Relaxed structures: Fm-3m Cu(111) on Pmc21 AlGaN2(010) [wurtzite (10-10)]

12 cells of Cu(111) on 4 of AlGaN2(010), with [10-1] along [001]; the film is strained by +0.8% and −4.2% in the plane and +1.2% along its normal. The learned potential PET-MAD placed the film on the substrate, for up to three pairs of terminations. DFT then relaxed up to 6 Å on each side of the interface, with the rest of the substrate held and the rest of the film rigid, and the same atoms of each slab alone.

The interface (Al32Cu72Ga32N64), relaxed in r2SCAN+rVV10:
200
Lattice="0 5.0877 0 -12.5658 0 0 0 0 46.08" pbc="T T F"
N -9.424 1.965 6.957
N -6.283 1.965 6.957
N -3.141 1.965 6.957
N 0 1.965 6.957
Ga -9.425 0.17 7.171
Ga -6.283 0.17 7.171
Ga -3.142 0.17 7.171
Ga 0 0.17 7.171
Al -10.994 2.531 7.72
Al -7.853 2.531 7.72
Al -4.711 2.531 7.72
Al -1.57 2.531 7.72
N -10.995 4.422 7.826
N -7.853 4.422 7.826
N -4.712 4.422 7.826
N -1.57 4.422 7.826
Al -10.995 0.012 9.646
Al -7.854 0.012 9.646
Al -4.712 0.012 9.646
Al -1.571 0.012 9.646
N -10.995 1.895 9.562
N -7.854 1.895 9.562
N -4.713 1.895 9.562
N -1.571 1.895 9.562
Ga -9.425 2.53 10.489
Ga -6.283 2.53 10.489
Ga -3.142 2.53 10.489
Ga -0.001 2.53 10.489
N -9.425 4.499 10.471
N -6.283 4.499 10.471
N -3.142 4.499 10.471
N 0 4.499 10.471
Ga -9.424 0.002 12.329
Ga -6.283 0.002 12.329
Ga -3.142 0.002 12.329
Ga 0 0.002 12.329
N -9.424 1.963 12.358
N -6.283 1.963 12.358
N -3.142 1.963 12.358
N 0 1.963 12.358
Al -10.995 2.544 13.23
Al -7.854 2.544 13.23
Al -4.712 2.544 13.23
Al -1.571 2.544 13.23
N -10.995 4.433 13.267
N -7.854 4.433 13.267
N -4.712 4.433 13.267
N -1.571 4.433 13.267
Al -10.995 0 15.032
Al -7.854 0 15.032
Al -4.712 0 15.032
Al -1.571 0 15.032
N -10.995 1.889 14.995
N -7.854 1.889 14.995
N -4.712 1.889 14.995
N -1.571 1.889 14.995
Ga -9.424 2.546 15.934
Ga -6.283 2.546 15.934
Ga -3.142 2.546 15.934
Ga 0 2.546 15.934
N -9.424 4.507 15.904
N -6.283 4.507 15.904
N -3.142 4.507 15.904
N 0 4.507 15.904
Ga -9.424 0.002 17.764
Ga -6.283 0.002 17.764
Ga -3.142 0.002 17.764
Ga 0 0.002 17.764
N -9.424 1.963 17.793
N -6.283 1.963 17.793
N -3.142 1.963 17.793
N 0 1.963 17.793
Al -10.995 2.544 18.665
Al -7.854 2.544 18.665
Al -4.712 2.544 18.665
Al -1.571 2.544 18.665
N -10.995 4.433 18.702
N -7.854 4.433 18.702
N -4.712 4.433 18.702
N -1.571 4.433 18.702
N -10.995 1.889 20.43
N -7.854 1.889 20.43
N -4.712 1.889 20.43
N -1.571 1.889 20.43
Al -10.995 0 20.468
Al -7.854 0 20.468
Al -4.712 0 20.468
Al -1.571 0 20.468
N -9.424 4.507 21.34
N -6.283 4.507 21.34
N -3.142 4.507 21.34
N 0 4.507 21.34
Ga -9.424 2.546 21.369
Ga -6.283 2.546 21.369
Ga -3.142 2.546 21.369
Ga 0 2.546 21.369
N -12.564 1.959 23.221
N -9.423 1.956 23.215
N -6.282 1.952 23.217
N -3.14 1.953 23.214
Ga -12.565 5.087 23.205
Ga -9.423 5.087 23.198
Ga -6.281 5.08 23.203
Ga -3.141 5.083 23.199
Al -10.99 2.549 24.072
Al -7.853 2.54 24.073
Al -4.71 2.535 24.072
Al -1.574 2.545 24.073
N -10.989 4.434 24.143
N -7.857 4.425 24.135
N -4.707 4.421 24.138
N -1.573 4.431 24.14
N -4.705 1.843 25.824
N -10.986 1.88 25.833
N -7.86 1.857 25.828
N -1.574 1.87 25.832
Al -4.708 5.042 25.933
Al -10.983 5.083 25.93
Al -7.851 5.057 25.924
Al -1.578 5.074 25.93
Ga -12.562 2.55 26.741
Ga -6.278 2.5 26.745
N -6.284 4.438 26.748
Ga -9.423 2.534 26.777
Ga -3.148 2.511 26.769
N -12.562 4.503 26.759
N -9.42 4.499 26.815
N -3.138 4.471 26.812
Cu -0.15 0.152 28.65
Cu -8.633 0.16 28.676
Cu -4.312 0.18 28.812
Cu -10.624 3.958 28.845
Cu -6.445 4.035 28.753
Cu -2.312 3.993 28.761
Cu -10.666 1.487 28.906
Cu -2.257 1.478 28.923
Cu -6.47 1.413 28.953
Cu -8.525 2.652 29.026
Cu -4.396 2.653 28.976
Cu -0.191 2.698 29.082
Cu -5.796 0.133 30.927
Cu -1.615 0.131 30.877
Cu -10.001 0.154 30.919
Cu -7.904 4.009 30.918
Cu -3.725 3.979 30.947
Cu -12.105 1.392 30.979
Cu -7.915 1.386 30.982
Cu -3.723 1.407 30.986
Cu -10.016 2.71 30.995
Cu -5.843 2.719 30.964
Cu -1.652 2.724 30.995
Cu -12.082 4.007 30.964
Cu -7.289 0.147 33.042
Cu -3.106 0.146 33.035
Cu -9.397 1.42 33.031
Cu -5.213 1.423 33.023
Cu -1.025 1.416 33.019
Cu -11.497 2.696 33.036
Cu -7.309 2.7 33.023
Cu -3.118 2.698 33.04
Cu -9.39 3.977 33.033
Cu -5.204 3.969 33.041
Cu -1.011 3.977 33.035
Cu -11.482 0.153 33.052
Cu -8.776 0.152 35.112
Cu -4.588 0.152 35.112
Cu -0.399 0.152 35.112
Cu -10.87 1.424 35.112
Cu -6.682 1.424 35.112
Cu -2.493 1.424 35.112
Cu -8.776 2.696 35.112
Cu -4.588 2.696 35.112
Cu -0.399 2.696 35.112
Cu -10.87 3.968 35.112
Cu -6.682 3.968 35.112
Cu -2.493 3.968 35.112
Cu -10.214 0.148 37.162
Cu -6.025 0.148 37.162
Cu -1.837 0.148 37.162
Cu -12.308 1.419 37.162
Cu -8.12 1.419 37.162
Cu -3.931 1.419 37.162
Cu -10.214 2.691 37.162
Cu -6.025 2.691 37.162
Cu -1.837 2.691 37.162
Cu -12.308 3.963 37.162
Cu -8.12 3.963 37.162
Cu -3.931 3.963 37.162
Cu -11.649 0.149 39.212
Cu -7.46 0.149 39.212
Cu -3.271 0.149 39.212
Cu -9.554 1.421 39.212
Cu -5.366 1.421 39.212
Cu -1.177 1.421 39.212
Cu -11.649 2.693 39.212
Cu -7.46 2.693 39.212
Cu -3.271 2.693 39.212
Cu -9.554 3.965 39.212
Cu -5.366 3.965 39.212
Cu -1.177 3.965 39.212

The strained slab of Fm-3m Cu(111) alone (Cu72), relaxed in r2SCAN+rVV10:
72
Lattice="0 5.0877 0 -12.5658 0 0 0 0 24" pbc="T T F"
Cu -8.522 0.14 6.806
Cu -4.333 0.14 6.806
Cu -0.145 0.14 6.806
Cu -10.616 1.412 6.806
Cu -6.428 1.412 6.806
Cu -2.239 1.412 6.806
Cu -8.522 2.684 6.806
Cu -4.333 2.684 6.806
Cu -0.145 2.684 6.806
Cu -10.616 3.956 6.806
Cu -6.428 3.956 6.806
Cu -2.239 3.956 6.806
Cu -9.989 0.141 8.872
Cu -5.8 0.141 8.872
Cu -1.611 0.141 8.872
Cu -12.083 1.412 8.872
Cu -7.894 1.412 8.872
Cu -3.706 1.412 8.872
Cu -9.989 2.684 8.872
Cu -5.8 2.684 8.872
Cu -1.611 2.684 8.872
Cu -12.083 3.956 8.872
Cu -7.894 3.956 8.872
Cu -3.706 3.956 8.872
Cu -11.471 0.141 10.951
Cu -7.282 0.141 10.951
Cu -3.094 0.141 10.951
Cu -9.377 1.413 10.951
Cu -5.188 1.413 10.951
Cu -0.999 1.413 10.951
Cu -11.471 2.685 10.951
Cu -7.282 2.685 10.951
Cu -3.094 2.685 10.951
Cu -9.377 3.957 10.951
Cu -5.188 3.957 10.951
Cu -0.999 3.957 10.951
Cu -8.75 0.141 13.027
Cu -4.561 0.141 13.027
Cu -0.373 0.141 13.027
Cu -10.844 1.413 13.027
Cu -6.656 1.413 13.027
Cu -2.467 1.413 13.027
Cu -8.75 2.685 13.027
Cu -4.561 2.685 13.027
Cu -0.373 2.685 13.027
Cu -10.844 3.957 13.027
Cu -6.656 3.957 13.027
Cu -2.467 3.957 13.027
Cu -10.188 0.136 15.077
Cu -5.999 0.136 15.077
Cu -1.81 0.136 15.077
Cu -12.282 1.408 15.077
Cu -8.093 1.408 15.077
Cu -3.905 1.408 15.077
Cu -10.188 2.68 15.077
Cu -5.999 2.68 15.077
Cu -1.81 2.68 15.077
Cu -12.282 3.952 15.077
Cu -8.093 3.952 15.077
Cu -3.905 3.952 15.077
Cu -11.622 0.138 17.127
Cu -7.434 0.138 17.127
Cu -3.245 0.138 17.127
Cu -9.528 1.41 17.127
Cu -5.339 1.41 17.127
Cu -1.151 1.41 17.127
Cu -11.622 2.682 17.127
Cu -7.434 2.682 17.127
Cu -3.245 2.682 17.127
Cu -9.528 3.954 17.127
Cu -5.339 3.954 17.127
Cu -1.151 3.954 17.127
